Relaxed structures from a DFT study of interstitial Ti in GeSi3 (P-4m2)

They can include metastable forms and reference structures, such as a clean host or a free molecule. Learned potentials proposed many of the starting structures, and made any amorphous part.

A periodic cell (Ge12Si36Ti, charge +4), relaxed in r2SCAN:
49
Lattice="-3.8855 -7.7711 -5.4926 3.8855 -7.7711 5.4926 -7.7711 3.8855 5.4926" pbc="T T T"
Si -1.941 -9.731 -2.732
Si -5.905 -5.853 -2.678
Si -1.931 -5.855 -2.683
Si -1.958 -11.69 -1.425
Si -5.811 -7.818 -1.384
Si -1.95 -7.813 -1.386
Si -5.797 -3.872 -1.403
Si -1.941 -3.892 -1.388
Ge -0.04 -11.632 0.006
Ge -3.89 -7.783 0.013
Ge -0.018 -7.781 0.011
Ge -7.735 -3.945 0.001
Ge -3.882 -3.923 0.02
Ge -0.014 -3.91 0.019
Ge -0.059 -0.059 0.03
Si -3.868 -9.733 1.402
Si 0.009 -9.712 1.429
Si -7.789 -5.873 1.422
Si -3.846 -5.861 1.412
Si -0.017 -5.85 1.413
Si -3.864 -1.973 1.403
Si -0.004 -1.982 1.448
Si -0.059 -13.61 1.501
Si -7.699 -1.962 1.482
Si -5.817 -9.74 2.693
Si -1.946 -9.73 2.74
Si -5.816 -5.759 2.692
Si 1.923 -5.846 2.736
Si 1.941 -9.735 2.769
Si -1.934 -5.84 2.767
Si -5.738 -1.971 2.814
Si -1.949 -1.972 2.769
Si -5.843 -11.755 4.037
Si -5.8 -7.71 4.042
Si -1.913 -7.8 4.07
Si 1.917 -7.769 4.077
Si -1.935 -3.903 4.097
Si -5.836 -0.021 4.148
Si -5.832 -3.912 4.155
Ti -5.851 -9.734 5.46
Ge -3.819 -7.76 5.511
Ge -0.003 -7.804 5.508
Ge -3.853 -3.908 5.506
Ge 0.001 -3.892 5.485
Ge -3.86 -0.03 5.501
Si -3.904 -5.832 6.929
Si 0.02 -5.835 6.861
Si -3.909 -1.968 6.915
Si -1.923 -5.939 8.19

A periodic cell (Ge12Si36Ti, charge +2, atomic moments summing to 1.3 μB), relaxed in r2SCAN:
49
Lattice="-3.8855 -7.7711 -5.4926 3.8855 -7.7711 5.4926 -7.7711 3.8855 5.4926" pbc="T T T"
Si -1.943 -9.717 -2.732
Si -5.88 -5.82 -2.708
Si -1.935 -5.831 -2.681
Si -1.956 -11.663 -1.414
Si -5.815 -7.785 -1.402
Si -1.94 -7.792 -1.396
Si -5.814 -3.856 -1.404
Si -1.942 -3.868 -1.396
Ge -3.893 -11.633 0
Ge -0.023 -11.608 0.001
Ge -7.753 -7.783 0.001
Ge -3.884 -7.774 0.001
Ge -0.007 -7.771 0.01
Ge -7.755 -3.929 -0.004
Ge -3.883 -3.882 0.009
Ge -0.006 -3.884 0.01
Ge -0.042 -0.056 0.009
Si -3.895 -9.704 1.418
Si 0.003 -9.702 1.424
Si -7.8 -5.852 1.401
Si -3.853 -5.834 1.383
Si -0.005 -5.827 1.394
Si 0 -1.963 1.432
Si -3.87 -1.945 1.398
Si -0.049 -13.607 1.465
Si -7.721 -1.93 1.462
Si -1.951 -9.706 2.745
Si -5.821 -5.752 2.668
Si -1.933 -5.817 2.747
Si 1.928 -5.825 2.742
Si -5.836 -9.72 2.753
Si 1.943 -9.717 2.753
Si -5.776 -1.947 2.785
Si -1.947 -1.947 2.758
Si -5.848 -11.782 4.045
Si -5.811 -7.648 4.047
Si -1.913 -7.767 4.059
Si 1.934 -7.766 4.061
Si -5.834 -3.895 4.118
Si -1.943 -3.884 4.088
Si -5.833 0.002 4.115
Ti -5.831 -9.717 5.45
Ge 0.011 -7.783 5.487
Ge -3.831 -7.734 5.48
Ge -3.873 -3.88 5.498
Si 0.018 -5.82 6.847
Si -3.909 -5.816 6.893
Si -3.9 -1.948 6.91
Si -1.929 -5.905 8.165

A periodic cell (Ge12Si36Ti, atomic moments summing to 1.3 μB), relaxed in r2SCAN:
49
Lattice="-3.8855 -7.7711 -5.4926 3.8855 -7.7711 5.4926 -7.7711 3.8855 5.4926" pbc="T T T"
Si -1.943 -9.715 -2.731
Si -5.874 -5.821 -2.713
Si -1.928 -5.829 -2.696
Si -1.932 -11.66 -1.414
Si -5.833 -7.776 -1.392
Si -1.949 -7.775 -1.407
Si -5.823 -3.858 -1.41
Si -1.938 -3.879 -1.395
Ge -3.878 -11.644 -0.006
Ge -0.003 -11.625 0.005
Ge -7.775 -7.777 0.018
Ge -3.881 -7.772 0.003
Ge -0.013 -7.771 0.009
Ge -7.743 -3.921 0.008
Ge -3.881 -3.875 0.004
Ge 0.001 -3.89 0.016
Ge -0.048 -0.08 0.039
Si -3.871 -9.703 1.392
Si 0.008 -9.714 1.405
Si -7.794 -5.839 1.408
Si -3.879 -5.823 1.391
Si 0.002 -5.833 1.398
Si -0.003 -1.973 1.44
Si -3.872 -1.935 1.391
Si -0.061 -13.645 1.459
Si -7.724 -1.928 1.453
Si -5.795 -9.71 2.708
Si -1.937 -9.706 2.734
Si 1.938 -9.725 2.75
Si -5.835 -5.772 2.717
Si -1.937 -5.813 2.742
Si -5.784 -1.923 2.779
Si -1.951 -1.946 2.762
Si -5.85 -11.723 4.047
Si -1.926 -7.761 4.046
Si -5.788 -7.701 4.009
Si 1.945 -7.783 4.075
Si -5.841 -3.874 4.103
Si -1.951 -3.887 4.095
Si -5.831 0.025 4.104
Ti -5.842 -9.718 5.485
Ge -3.831 -7.751 5.47
Ge 0.002 -7.767 5.482
Ge -3.892 -3.895 5.503
Si -3.909 -5.838 6.887
Si -0.008 -5.818 6.868
Si -3.885 -1.956 6.895
Si -1.955 -5.855 8.205
Si -5.824 -1.948 8.243

A periodic cell (Ge12Si36Ti, atomic moments summing to 2.1 μB), relaxed in r2SCAN:
49
Lattice="-3.8855 -7.7711 -5.4926 3.8855 -7.7711 5.4926 -7.7711 3.8855 5.4926" pbc="T T T"
Si -1.938 -9.717 -2.728
Si -5.892 -5.829 -2.699
Si -1.936 -5.83 -2.704
Si -1.931 -11.667 -1.414
Si -5.827 -7.783 -1.4
Si -1.941 -7.78 -1.405
Si -5.828 -3.864 -1.409
Si -1.938 -3.871 -1.418
Ge -3.874 -11.641 -0.003
Ge -7.755 -7.776 0.027
Ge -3.881 -7.771 0.006
Ge -0.007 -7.777 0.018
Ge -7.761 -3.908 0.006
Ge -3.874 -3.879 -0.005
Ge -0.006 -3.879 0.009
Ge -0.031 -0.026 0.022
Si -3.884 -9.709 1.407
Si 0.008 -9.715 1.411
Si -7.797 -5.833 1.407
Si -3.872 -5.822 1.389
Si -0.008 -5.826 1.397
Si -3.873 -1.943 1.395
Si 0.011 -1.95 1.421
Si -0.08 -13.597 1.495
Si -7.699 -1.945 1.466
Si -5.833 -9.735 2.719
Si -1.94 -9.715 2.741
Si 1.946 -9.712 2.749
Si -5.824 -5.764 2.692
Si -1.942 -5.822 2.749
Si 1.932 -5.832 2.746
Si -1.938 -1.942 2.748
Si -5.769 -1.943 2.797
Si -5.858 -11.741 4.006
Si -5.813 -7.693 3.974
Si -1.926 -7.774 4.063
Si 1.94 -7.769 4.072
Si -5.835 -3.894 4.117
Si -1.936 -3.882 4.082
Si -5.82 0.004 4.121
Ti -5.841 -9.706 5.488
Ge -3.855 -7.751 5.48
Ge 0.007 -7.777 5.498
Ge -7.763 -7.743 5.491
Ge -3.87 -3.883 5.501
Si -3.908 -5.829 6.887
Si -0.008 -5.824 6.866
Si -3.905 -1.948 6.907
Si -1.95 -5.895 8.199

A periodic cell (Ge12Si36Ti, charge -2), relaxed in r2SCAN:
49
Lattice="-3.8855 -7.7711 -5.4926 3.8855 -7.7711 5.4926 -7.7711 3.8855 5.4926" pbc="T T T"
Si -1.934 -9.723 -2.719
Si -5.865 -5.859 -2.722
Si -1.943 -5.827 -2.669
Si -1.905 -11.672 -1.402
Si -5.837 -7.806 -1.381
Si -1.946 -7.782 -1.403
Si -5.82 -3.901 -1.422
Si -1.95 -3.894 -1.383
Ge -3.866 -11.667 0
Ge -3.873 -7.815 0.019
Ge -0.004 -7.781 0.024
Ge -7.736 -3.948 -0.001
Ge -3.886 -3.892 0.022
Ge -0.002 -3.898 0.031
Ge 0.014 -0.082 0.044
Ge 0.014 -11.623 0.054
Si -3.884 -9.741 1.42
Si 0.009 -9.716 1.431
Si -7.799 -5.852 1.401
Si -3.893 -5.858 1.402
Si 0.009 -5.838 1.412
Si -3.891 -1.954 1.406
Si 0.006 -1.973 1.444
Si -7.775 -1.927 1.447
Si -0.049 -13.631 1.466
Si -5.849 -5.828 2.734
Si -5.788 -9.768 2.758
Si -1.933 -9.728 2.75
Si 1.937 -9.733 2.775
Si -1.938 -5.844 2.751
Si 1.96 -5.85 2.77
Si -5.819 -1.958 2.772
Si -1.952 -1.971 2.766
Si -5.796 -11.775 4.03
Si -5.779 -7.734 4.033
Si -1.926 -7.786 4.057
Si 1.982 -7.8 4.091
Si -5.843 -3.915 4.094
Si -1.951 -3.915 4.097
Si -5.848 -0.016 4.095
Ti -5.834 -9.74 5.489
Ge 0.022 -7.79 5.488
Ge -3.823 -7.745 5.49
Ge -3.894 -3.908 5.516
Ge -3.906 -0.033 5.526
Si -3.919 -5.853 6.9
Si -0.025 -5.844 6.878
Si -3.875 -1.977 6.91
Si -1.971 -5.882 8.219

A periodic cell (Ge12Si36Ti, charge -2, atomic moments summing to 1.1 μB), relaxed in r2SCAN:
49
Lattice="-3.8855 -7.7711 -5.4926 3.8855 -7.7711 5.4926 -7.7711 3.8855 5.4926" pbc="T T T"
Si -1.935 -9.721 -2.722
Si -5.868 -5.82 -2.72
Si -1.934 -5.84 -2.678
Si -1.921 -11.664 -1.405
Si -5.834 -7.77 -1.407
Si -1.948 -7.78 -1.405
Si -5.838 -3.866 -1.404
Si -1.923 -3.879 -1.413
Ge -3.877 -11.638 0.005
Ge -7.761 -7.778 0.034
Ge -3.883 -7.777 0.007
Ge -0.008 -7.783 0.018
Ge -7.771 -3.919 0.017
Ge -3.867 -3.867 -0.007
Ge -0.035 -0.061 0.027
Si -3.904 -9.7 1.423
Si 0.007 -9.723 1.407
Si -7.796 -5.832 1.404
Si -3.886 -5.816 1.384
Si 0.003 -5.83 1.388
Si 0.008 -1.957 1.431
Si -7.738 -1.911 1.443
Si -3.884 -1.931 1.393
Si -0.049 -13.642 1.484
Si -1.941 -9.715 2.745
Si -5.83 -5.784 2.709
Si -1.939 -5.815 2.737
Si -5.841 -9.735 2.751
Si 1.941 -5.833 2.753
Si -5.803 -1.931 2.778
Si -1.946 -1.941 2.752
Si -5.87 -11.735 4.02
Si -1.925 -7.759 4.047
Si -5.781 -7.689 3.98
Si 1.953 -7.786 4.059
Si -5.848 -3.887 4.092
Si -1.95 -3.881 4.086
Si -5.813 0.01 4.102
Ti -5.838 -9.709 5.498
Ge 0.014 -7.77 5.486
Ge -7.74 -7.743 5.492
Ge -3.836 -7.727 5.468
Ge -3.895 -3.884 5.501
Ge -7.755 0.007 5.507
Si -3.899 -5.831 6.881
Si -0.013 -5.824 6.866
Si -3.898 -1.957 6.904
Si -1.948 -5.865 8.214
Si -5.823 -5.842 8.236

A periodic cell (Ge12Si36Ti, charge -4), relaxed in r2SCAN:
49
Lattice="-3.8855 -7.7711 -5.4926 3.8855 -7.7711 5.4926 -7.7711 3.8855 5.4926" pbc="T T T"
Si -1.931 -9.713 -2.721
Si -5.854 -5.824 -2.731
Si -1.936 -5.83 -2.671
Si -1.912 -11.659 -1.427
Si -5.835 -7.765 -1.424
Si -1.934 -7.774 -1.405
Si -5.836 -3.877 -1.424
Si -1.932 -3.868 -1.42
Ge -3.864 -11.644 -0.001
Ge -7.762 -7.777 0.031
Ge -3.876 -7.778 0.007
Ge 0.005 -7.793 0.036
Ge -7.747 -3.928 0.021
Ge -3.867 -3.86 -0.019
Ge 0.007 -3.867 0.02
Ge -0.01 -0.027 0.039
Si -3.907 -9.71 1.42
Si -0.003 -9.74 1.415
Si -7.789 -5.837 1.417
Si -3.89 -5.807 1.384
Si 0.002 -5.826 1.396
Si -3.896 -1.937 1.402
Si 0.012 -1.937 1.423
Si -0.036 -13.585 1.505
Si -7.753 -1.944 1.451
Si -5.843 -9.744 2.735
Si -1.943 -9.717 2.749
Si 1.943 -9.716 2.749
Si -5.817 -5.791 2.72
Si -1.943 -5.822 2.742
Si -1.943 -1.94 2.747
Si -5.811 -1.944 2.779
Si -5.826 -7.716 3.931
Si -5.827 -11.723 4.012
Si -1.946 -7.768 4.059
Si 1.965 -7.781 4.064
Si -5.841 -3.898 4.096
Si -1.947 -3.882 4.082
Si -5.824 0.011 4.097
Ti -5.842 -9.706 5.501
Ge 0.017 -7.774 5.501
Ge -7.732 -7.733 5.465
Ge -3.87 -7.745 5.475
Ge -3.89 -3.891 5.511
Si -3.911 -5.846 6.881
Si -0.027 -5.823 6.881
Si -3.901 -1.947 6.905
Si -1.967 -5.857 8.228
Si -5.822 -1.952 8.244

A periodic cell (Ge12Si36Ti, charge -4, atomic moments summing to 1.1 μB), relaxed in r2SCAN:
49
Lattice="-3.8855 -7.7711 -5.4926 3.8855 -7.7711 5.4926 -7.7711 3.8855 5.4926" pbc="T T T"
Si -1.938 -9.71 -2.718
Si -5.88 -5.836 -2.716
Si -1.924 -11.667 -1.418
Si -5.837 -7.773 -1.405
Si -1.943 -7.751 -1.434
Si -5.824 -3.877 -1.433
Si -1.941 -3.887 -1.434
Ge -3.873 -11.644 0.013
Ge 0.007 -11.638 0.009
Ge -7.763 -7.779 0.049
Ge -3.869 -7.787 0.006
Ge -0.002 -7.777 0.015
Ge -7.743 -3.905 0.003
Ge -3.869 -3.868 -0.006
Ge -0.003 -3.859 0.014
Ge -0.015 -0.01 0.031
Si -3.906 -9.709 1.43
Si 0 -9.725 1.408
Si -7.797 -5.822 1.414
Si -3.903 -5.822 1.386
Si -0.006 -5.816 1.388
Si -7.702 -1.921 1.441
Si -3.884 -1.94 1.403
Si 0.008 -1.928 1.428
Si -0.088 -13.592 1.474
Si -1.935 -9.716 2.743
Si -5.834 -5.78 2.734
Si -1.95 -5.813 2.734
Si 1.944 -5.836 2.747
Si -5.823 -9.732 2.769
Si 1.937 -9.718 2.751
Si -9.698 -1.933 2.761
Si -5.789 -1.933 2.799
Si -1.941 -1.947 2.76
Si -5.839 -11.731 4.004
Si -1.926 -7.768 4.038
Si -5.813 -7.704 3.966
Si 1.963 -7.782 4.059
Si -5.827 -3.886 4.099
Si -1.945 -3.89 4.078
Si -5.823 0.005 4.109
Ti -5.831 -9.707 5.497
Ge -3.832 -7.767 5.465
Ge 0.019 -7.784 5.492
Ge -3.875 -3.908 5.518
Si -3.914 -5.864 6.888
Si -0.038 -5.833 6.877
Si -3.883 -1.967 6.917
Si -1.973 -5.868 8.231

A periodic cell (Ge12Si36Ti, charge -3, atomic moments summing to 0.6 μB), relaxed in r2SCAN:
49
Lattice="-3.8855 -7.7711 -5.4926 3.8855 -7.7711 5.4926 -7.7711 3.8855 5.4926" pbc="T T T"
Si -1.932 -9.729 -2.715
Si -5.86 -5.854 -2.717
Si -1.939 -5.838 -2.666
Si -1.908 -11.676 -1.404
Si -5.837 -7.798 -1.395
Si -1.944 -7.788 -1.399
Si -5.826 -3.898 -1.417
Si -1.938 -3.891 -1.4
Ge -3.864 -11.665 0.011
Ge -3.877 -7.802 0.021
Ge 0 -7.797 0.034
Ge -7.743 -3.942 0.012
Ge -3.873 -3.89 0.01
Ge 0.005 -3.89 0.029
Ge 0 -0.065 0.041
Si -3.897 -9.732 1.427
Si 0.005 -9.739 1.427
Si -7.798 -5.851 1.41
Si -3.892 -5.843 1.406
Si 0.006 -5.841 1.407
Si -3.895 -1.956 1.409
Si 0.009 -1.964 1.44
Si -0.048 -13.626 1.494
Si -7.761 -1.943 1.454
Si -5.838 -5.82 2.73
Si -5.817 -9.767 2.753
Si -1.936 -9.734 2.751
Si 1.943 -9.734 2.764
Si 1.954 -5.853 2.767
Si -1.936 -5.842 2.753
Si -5.814 -1.958 2.783
Si -1.949 -1.966 2.76
Si -5.82 -11.762 4.021
Si -5.787 -7.733 3.986
Si -1.929 -7.789 4.06
Si 1.971 -7.802 4.079
Si -5.844 -3.916 4.098
Si -1.946 -3.907 4.093
Si -5.83 -0.014 4.105
Ti -5.839 -9.732 5.5
Ge -7.74 -7.753 5.519
Ge -3.839 -7.754 5.483
Ge 0.022 -7.794 5.501
Ge -3.89 -3.912 5.515
Ge -3.888 -0.033 5.537
Si -3.912 -5.86 6.896
Si -0.023 -5.847 6.885
Si -3.89 -1.98 6.915
Si -1.965 -5.884 8.228

A periodic cell (Ge12Si36Ti, charge -3, atomic moments summing to 1.5 μB), relaxed in r2SCAN:
49
Lattice="-3.8855 -7.7711 -5.4926 3.8855 -7.7711 5.4926 -7.7711 3.8855 5.4926" pbc="T T T"
Si -1.937 -9.744 -2.705
Si -5.883 -5.838 -2.688
Si -1.936 -11.695 -1.402
Si -5.821 -7.79 -1.397
Si -1.947 -7.78 -1.427
Si -5.834 -3.877 -1.398
Si -1.928 -3.922 -1.432
Ge -3.884 -11.66 0.029
Ge -3.867 -7.795 0.022
Ge -0.013 -7.8 0.02
Ge -7.761 -3.925 0.036
Ge -3.862 -3.895 -0.003
Ge 0.006 -3.896 0.015
Ge -7.745 -7.797 0.051
Ge -0.03 -0.052 0.055
Si 0.003 -9.752 1.404
Si -3.909 -9.719 1.439
Si -7.79 -5.852 1.431
Si -3.894 -5.833 1.401
Si -0.002 -5.845 1.397
Si -3.873 -1.964 1.403
Si 0.012 -1.974 1.439
Si -7.672 -1.93 1.447
Si -0.098 -13.645 1.477
Si -5.828 -5.789 2.747
Si -1.943 -5.827 2.746
Si 1.94 -9.752 2.753
Si -5.833 -9.749 2.772
Si -1.939 -9.733 2.751
Si 1.941 -5.862 2.76
Si -9.693 -1.978 2.751
Si -5.773 -1.955 2.818
Si -1.936 -1.967 2.767
Si -5.857 -11.739 4.021
Si -1.923 -7.781 4.048
Si -5.807 -7.715 3.974
Si 1.96 -7.81 4.073
Si -5.829 -3.901 4.121
Si -1.947 -3.902 4.094
Si -5.806 -0.011 4.121
Ti -5.832 -9.728 5.515
Ge -7.765 -7.788 5.498
Ge -3.832 -7.78 5.479
Ge 0.015 -7.799 5.502
Ge -3.877 -3.919 5.529
Si -3.904 -5.872 6.894
Si -0.023 -5.847 6.888
Si -3.884 -1.982 6.924
Si -1.96 -5.886 8.24

A periodic cell (Ge12Si36Ti, charge -1, atomic moments summing to 0.8 μB), relaxed in r2SCAN:
49
Lattice="-3.8855 -7.7711 -5.4926 3.8855 -7.7711 5.4926 -7.7711 3.8855 5.4926" pbc="T T T"
Si -1.936 -9.718 -2.723
Si -5.869 -5.821 -2.719
Si -1.941 -5.83 -2.684
Si -1.922 -11.662 -1.405
Si -5.833 -7.775 -1.395
Si -1.952 -7.775 -1.407
Si -5.825 -3.864 -1.408
Si -1.93 -3.882 -1.399
Ge -3.878 -11.64 0.001
Ge -3.882 -7.78 0.007
Ge -0.013 -7.774 0.01
Ge -7.75 -3.941 0.008
Ge -3.872 -3.869 0.001
Ge -0.032 -0.074 0.033
Si -3.898 -9.704 1.415
Si 0.008 -9.712 1.408
Si -7.793 -5.84 1.405
Si -3.882 -5.824 1.384
Si 0.006 -5.83 1.391
Si 0.006 -1.967 1.436
Si -7.751 -1.912 1.434
Si -3.883 -1.93 1.392
Si -0.052 -13.651 1.453
Si -5.825 -9.721 2.749
Si -1.941 -9.707 2.741
Si -5.835 -5.783 2.717
Si -1.936 -5.817 2.737
Si 1.94 -9.726 2.753
Si 1.944 -5.832 2.755
Si -5.809 -1.925 2.769
Si -1.951 -1.945 2.756
Si -5.836 -11.744 4.044
Si -1.924 -7.759 4.046
Si -5.769 -7.688 4.012
Si 1.953 -7.784 4.071
Si -5.848 -3.877 4.09
Si -1.952 -3.887 4.091
Si -5.828 0.016 4.091
Ti -5.828 -9.719 5.484
Ge 0.008 -7.767 5.48
Ge -7.75 -7.74 5.504
Ge -3.825 -7.722 5.475
Ge -3.899 -3.883 5.5
Ge -7.759 0 5.507
Ge -3.892 -0.007 5.513
Si -3.908 -5.826 6.883
Si -0.011 -5.819 6.865
Si -3.893 -1.954 6.894
Si -1.957 -5.856 8.204

A periodic cell (Ge12Si36Ti, charge -1, atomic moments summing to 1.5 μB), relaxed in r2SCAN:
49
Lattice="-3.8855 -7.7711 -5.4926 3.8855 -7.7711 5.4926 -7.7711 3.8855 5.4926" pbc="T T T"
Si -1.941 -9.721 -2.728
Si -5.873 -5.82 -2.711
Si -1.929 -5.835 -2.693
Si -1.924 -11.666 -1.409
Si -5.833 -7.769 -1.398
Si -1.95 -7.778 -1.407
Si -5.836 -3.86 -1.403
Si -1.929 -3.879 -1.408
Ge -3.874 -11.643 -0.003
Ge -7.76 -7.773 0.033
Ge -3.882 -7.769 0.005
Ge -0.014 -7.782 0.017
Ge -7.765 -3.903 0.013
Ge -3.873 -3.869 -0.003
Ge 0.008 -3.884 0.015
Ge -0.052 -0.065 0.033
Si -3.88 -9.701 1.402
Si 0.008 -9.729 1.403
Si -7.798 -5.826 1.406
Si -3.886 -5.816 1.392
Si 0 -5.834 1.397
Si 0 -1.963 1.437
Si -3.877 -1.932 1.396
Si -0.062 -13.651 1.491
Si -7.72 -1.922 1.461
Si -5.815 -9.721 2.708
Si -1.936 -9.713 2.738
Si -5.835 -5.773 2.709
Si -1.94 -5.814 2.741
Si 1.945 -5.837 2.748
Si -5.787 -1.923 2.786
Si -1.947 -1.94 2.758
Si -5.886 -11.713 4.019
Si -1.924 -7.763 4.047
Si -5.776 -7.702 3.971
Si 1.944 -7.786 4.067
Si -5.847 -3.88 4.104
Si -1.949 -3.882 4.088
Si -5.814 0.02 4.114
Ti -5.845 -9.709 5.492
Ge -7.751 -7.757 5.493
Ge 0.008 -7.771 5.487
Ge -3.836 -7.745 5.463
Ge -3.891 -3.895 5.501
Si -3.897 -5.838 6.889
Si -0.006 -5.824 6.868
Si -3.893 -1.958 6.901
Si -1.944 -5.862 8.214
Si -5.826 -5.842 8.234

A periodic cell (Ge12Si36Ti, charge +1, atomic moments summing to 1.8 μB), relaxed in r2SCAN:
49
Lattice="-3.8855 -7.7711 -5.4926 3.8855 -7.7711 5.4926 -7.7711 3.8855 5.4926" pbc="T T T"
Si -1.941 -9.712 -2.739
Si -5.886 -5.832 -2.701
Si -1.937 -5.824 -2.698
Si -1.952 -11.658 -1.419
Si -5.832 -7.787 -1.389
Si -1.941 -7.781 -1.4
Si -5.813 -3.868 -1.409
Si -1.939 -3.868 -1.4
Ge -0.037 -11.611 0.01
Ge -7.773 -7.776 0.015
Ge -3.883 -7.772 0.003
Ge -0.004 -7.764 0.009
Ge -7.734 -3.925 0.004
Ge -3.876 -3.877 0.003
Ge -0.004 -3.887 0.011
Ge -0.04 -0.043 0.018
Si -3.874 -9.715 1.39
Si 0.001 -9.696 1.413
Si -7.785 -5.841 1.407
Si -3.868 -5.825 1.383
Si -0.001 -5.826 1.4
Si 0.003 -1.959 1.42
Si -3.867 -1.94 1.392
Si -0.079 -13.599 1.461
Si -7.699 -1.939 1.454
Si -5.821 -9.728 2.707
Si -1.945 -9.71 2.743
Si 1.939 -9.712 2.75
Si -5.821 -5.777 2.706
Si -1.94 -5.823 2.745
Si 1.941 -5.827 2.746
Si -5.77 -1.944 2.785
Si -1.942 -1.946 2.754
Si -5.828 -11.742 4.033
Si -5.821 -7.694 4.031
Si -1.926 -7.77 4.065
Si 1.936 -7.769 4.072
Si -5.828 -3.891 4.11
Si -1.943 -3.888 4.085
Si -5.831 0 4.11
Ti -5.833 -9.714 5.488
Ge 0.005 -7.775 5.487
Ge -3.84 -7.735 5.49
Ge -3.876 -3.886 5.497
Ge -0.001 -3.881 5.488
Si -3.905 -5.819 6.895
Si -0.004 -5.829 6.867
Si -3.899 -1.949 6.891
Si -1.949 -5.885 8.202

A periodic cell (Ge12Si36Ti, charge +3, atomic moments summing to 0.7 μB), relaxed in r2SCAN:
49
Lattice="-3.8855 -7.7711 -5.4926 3.8855 -7.7711 5.4926 -7.7711 3.8855 5.4926" pbc="T T T"
Si -1.942 -9.731 -2.725
Si -1.935 -5.855 -2.651
Si -5.892 -5.846 -2.695
Si -1.951 -11.687 -1.415
Si -5.813 -7.808 -1.388
Si -1.942 -7.82 -1.374
Si -5.807 -3.875 -1.399
Si -1.949 -3.886 -1.374
Ge -0.024 -11.638 0.005
Ge -7.749 -7.794 0.008
Ge -3.887 -7.791 0.013
Ge -0.007 -7.791 0.021
Ge -7.741 -3.941 0
Ge -3.889 -3.912 0.027
Ge -0.013 -3.901 0.023
Ge -0.048 -0.057 0.015
Si -3.887 -9.731 1.416
Si 0.006 -9.728 1.435
Si -7.792 -5.866 1.423
Si -3.847 -5.861 1.404
Si -0.008 -5.848 1.407
Si -3.869 -1.968 1.406
Si -0.003 -1.972 1.446
Si -0.042 -13.62 1.503
Si -7.728 -1.948 1.493
Si -5.836 -9.746 2.727
Si -1.952 -9.73 2.747
Si -5.814 -5.759 2.688
Si 1.927 -5.844 2.741
Si 1.943 -9.742 2.767
Si -1.929 -5.839 2.762
Si -5.762 -1.972 2.798
Si -1.951 -1.967 2.768
Si -5.84 -11.781 4.039
Si -5.801 -7.695 4.039
Si -1.907 -7.795 4.065
Si 1.93 -7.78 4.065
Si -5.829 -3.912 4.144
Si -1.934 -3.903 4.095
Si -5.837 -0.028 4.14
Ti -5.834 -9.74 5.458
Ge -3.824 -7.759 5.486
Ge 0.009 -7.804 5.5
Ge -3.859 -3.905 5.504
Ge 0.001 -3.887 5.493
Si -3.906 -5.839 6.913
Si 0.02 -5.838 6.856
Si -3.906 -1.968 6.91
Si -1.924 -5.945 8.182

A periodic cell (Ge12Si36Ti, charge +3, atomic moments summing to 0.7 μB), relaxed in r2SCAN:
49
Lattice="-3.8855 -7.7711 -5.4926 3.8855 -7.7711 5.4926 -7.7711 3.8855 5.4926" pbc="T T T"
Ge -3.891 -7.759 -5.441
Si -1.943 -9.695 -2.733
Si -5.809 -5.82 -2.711
Si -1.963 -5.803 -2.71
Si -1.938 -11.636 -1.407
Si -5.805 -7.756 -1.388
Si -1.941 -7.759 -1.402
Si -5.821 -3.86 -1.409
Si -1.934 -3.866 -1.389
Ge -3.883 -11.631 -0.02
Ge -0.022 -11.639 0.015
Ge -3.87 -7.753 0.004
Ge -7.735 -7.743 0.006
Ge -0.029 -7.746 0.022
Ge -7.736 -3.873 0.006
Ge -3.888 -3.877 -0.009
Ge -0.003 -3.866 0.01
Si 0.001 -13.57 1.411
Si -3.868 -9.697 1.391
Si 0.014 -9.698 1.391
Si -7.787 -5.808 1.411
Si -3.876 -5.816 1.395
Si 0.011 -5.81 1.403
Si -7.803 -1.957 1.437
Si -3.86 -1.967 1.421
Si 0.009 -1.936 1.416
Si -5.814 -9.686 2.712
Si -1.931 -9.719 2.725
Si -5.821 -5.807 2.712
Si -1.938 -5.78 2.725
Si 1.938 -9.721 2.754
Si -5.835 -2.025 2.827
Si -1.925 -1.916 2.772
Si -1.942 -7.749 3.997
Si 2.033 -7.749 4.042
Si -5.907 -7.746 4.052
Si -1.937 -3.872 4.082
Si -5.813 0.032 4.146
Si -5.829 -11.534 4.167
Si -5.833 -3.962 4.17
Ge -3.945 -7.763 5.405
Ge 0.074 -7.761 5.394
Ge -3.853 -3.852 5.492
Ti -1.929 -7.747 6.92
Si -3.892 -5.772 6.918
Si 0.041 -5.773 6.907
Si -3.891 -1.92 6.895
Si -5.826 -1.903 8.231
Si -1.921 -5.698 8.317

A periodic cell (Ge12Si36Ti, charge +2, atomic moments summing to 1.3 μB), relaxed in r2SCAN:
49
Lattice="-3.8855 -7.7711 -5.4926 3.8855 -7.7711 5.4926 -7.7711 3.8855 5.4926" pbc="T T T"
Ge -3.851 -7.776 -5.441
Si -1.961 -9.717 -2.732
Si -5.855 -5.828 -2.715
Si -1.963 -5.834 -2.725
Si -2.003 -11.65 -1.396
Si -5.861 -7.771 -1.386
Si -2.003 -7.78 -1.388
Si -5.856 -3.901 -1.363
Si -2.003 -3.899 -1.391
Ge -3.929 -7.766 0.022
Ge -0.039 -7.781 -0.018
Ge -7.801 -3.889 0.027
Ge -3.915 -3.89 0.031
Si -0.032 -13.604 1.441
Si -0.047 -9.855 1.373
Si -3.924 -9.71 1.398
Si -7.8 -5.83 1.412
Si -3.925 -5.834 1.415
Si -0.027 -5.696 1.37
Si -7.799 -1.959 1.425
Si -3.912 -1.973 1.437
Si -0.032 -1.95 1.442
Ti -0.04 -7.775 2.721
Si -2.005 -9.76 2.77
Si -5.852 -9.723 2.751
Si 1.922 -9.745 2.758
Si -5.866 -5.821 2.759
Si -1.993 -5.784 2.769
Si -5.862 -1.943 2.764
Si -1.973 -1.94 2.774
Si -5.834 -11.653 4.097
Si -5.841 -7.772 4.06
Si -5.848 -3.884 4.104
Si -1.968 -3.871 4.125
Si -5.823 0.002 4.08
Si -2.035 -7.775 4.185
Si 1.971 -7.757 4.173
Ge -7.793 -7.86 5.425
Ge -7.792 0.084 5.422
Ge -3.919 -3.883 5.512
Ge -0.03 -3.885 5.517
Ge -3.912 0.005 5.511
Ge -3.979 -7.764 5.558
Ge -0.021 -7.772 5.602
Si -3.905 -5.802 6.919
Si -0.022 -5.8 6.928
Si -3.897 -1.943 6.889
Si -5.826 -1.913 8.24
Si -1.965 -5.818 8.26
